Relaxed point defects in MgZn2O3 (Cmc21)

Each is one defect in a periodic cell, named by the atoms that it adds and removes. Nearby atoms may have rearranged, and its site needn't be the most stable one. Unless it was free, the lattice is the bulk crystal's, which may come from another functional.

One Zn vacancy (Mg16O48Zn31, net moment 2 μB), relaxed in r2SCAN+rVV10:
95
Lattice="9.7079 -5.6053 0 -19.4158 0 0 -9.7079 11.2105 -10.3319" pbc="T T T"
Mg -19.43 6.546 -10.293
Zn -16.184 6.54 -10.301
Zn -12.942 6.544 -10.33
Mg -9.71 6.55 -10.325
Zn -6.474 6.549 -10.318
Zn -3.24 6.542 -10.33
Zn -17.793 9.347 -10.3
Zn -11.332 9.342 -10.323
Zn -8.085 9.345 -10.317
O -17.786 7.485 -9.902
O -21.05 7.485 -9.723
O -14.556 7.494 -9.732
O -11.322 7.472 -9.716
O -8.098 7.472 -9.711
O -4.855 7.492 -9.721
O -25.874 10.268 -9.718
O -22.657 10.282 -9.719
O -19.419 10.293 -9.724
O -16.165 10.288 -9.717
O -12.951 10.278 -9.719
O -9.709 10.275 -9.726
Mg -19.396 4.65 -7.762
Mg -9.728 4.635 -7.763
Mg -24.273 7.465 -7.76
Mg -14.569 7.491 -7.77
Zn -16.196 4.656 -7.742
Zn -12.961 4.679 -7.738
Zn -6.462 4.666 -7.742
Zn -3.212 4.673 -7.736
Zn -8.098 7.443 -7.73
Zn -21.037 7.472 -7.741
Zn -11.329 7.461 -7.739
O -17.799 3.706 -7.129
O -14.568 3.713 -7.138
O -11.349 3.74 -7.137
O -4.839 3.739 -7.137
O -1.603 3.72 -7.139
O -8.071 3.913 -7.059
O -16.03 6.43 -7.066
O -22.671 6.543 -7.137
O -19.574 6.451 -7.113
O -9.721 6.508 -7.133
O -6.46 6.54 -7.129
O -12.958 6.55 -7.141
Zn -12.933 0.946 -5.158
Mg 0.003 0.925 -5.161
Mg -9.69 0.953 -5.191
Zn -6.498 0.951 -5.172
Zn -3.246 0.951 -5.16
Zn -21.019 3.748 -5.159
Zn -11.331 3.741 -5.155
Zn -8.088 3.716 -5.162
Mg -14.572 3.754 -5.169
Mg -4.851 3.75 -5.169
Zn -16.183 0.933 -5.146
Zn -17.802 3.729 -5.145
O -14.562 1.887 -4.553
O -1.611 1.868 -4.559
O -22.652 4.675 -4.562
O -12.956 4.679 -4.562
O -17.806 1.86 -4.531
O -11.311 1.871 -4.549
O -8.085 1.875 -4.52
O -4.864 1.891 -4.547
O -19.406 4.693 -4.541
O -16.186 4.68 -4.543
O -9.708 4.668 -4.534
O -6.466 4.668 -4.541
Zn -12.942 -0.939 -2.583
Mg -9.71 -0.938 -2.577
Zn -6.473 -0.936 -2.569
Zn -3.234 -0.938 -2.582
Mg -0.002 -0.95 -2.566
Zn 3.235 -0.946 -2.567
Mg -14.56 1.859 -2.584
Zn -11.324 1.861 -2.576
Mg -4.857 1.86 -2.584
Zn -1.619 1.861 -2.575
Zn -17.805 1.858 -2.533
Zn -8.09 1.86 -2.547
O -11.322 -1.87 -1.978
O -8.094 -1.858 -1.965
O -4.854 -1.882 -1.975
O -1.62 -1.874 -1.97
O 1.615 -1.873 -1.962
O 4.859 -1.886 -1.968
O -16.164 0.92 -1.968
O -12.948 0.931 -1.977
O -9.711 0.92 -1.956
O -6.463 0.933 -1.962
O -3.247 0.931 -1.978
O -0.017 0.91 -1.954
Mg -14.554 -1.859 -0.004
Zn -11.33 -1.862 0.001
Mg -4.854 -1.854 -0.009
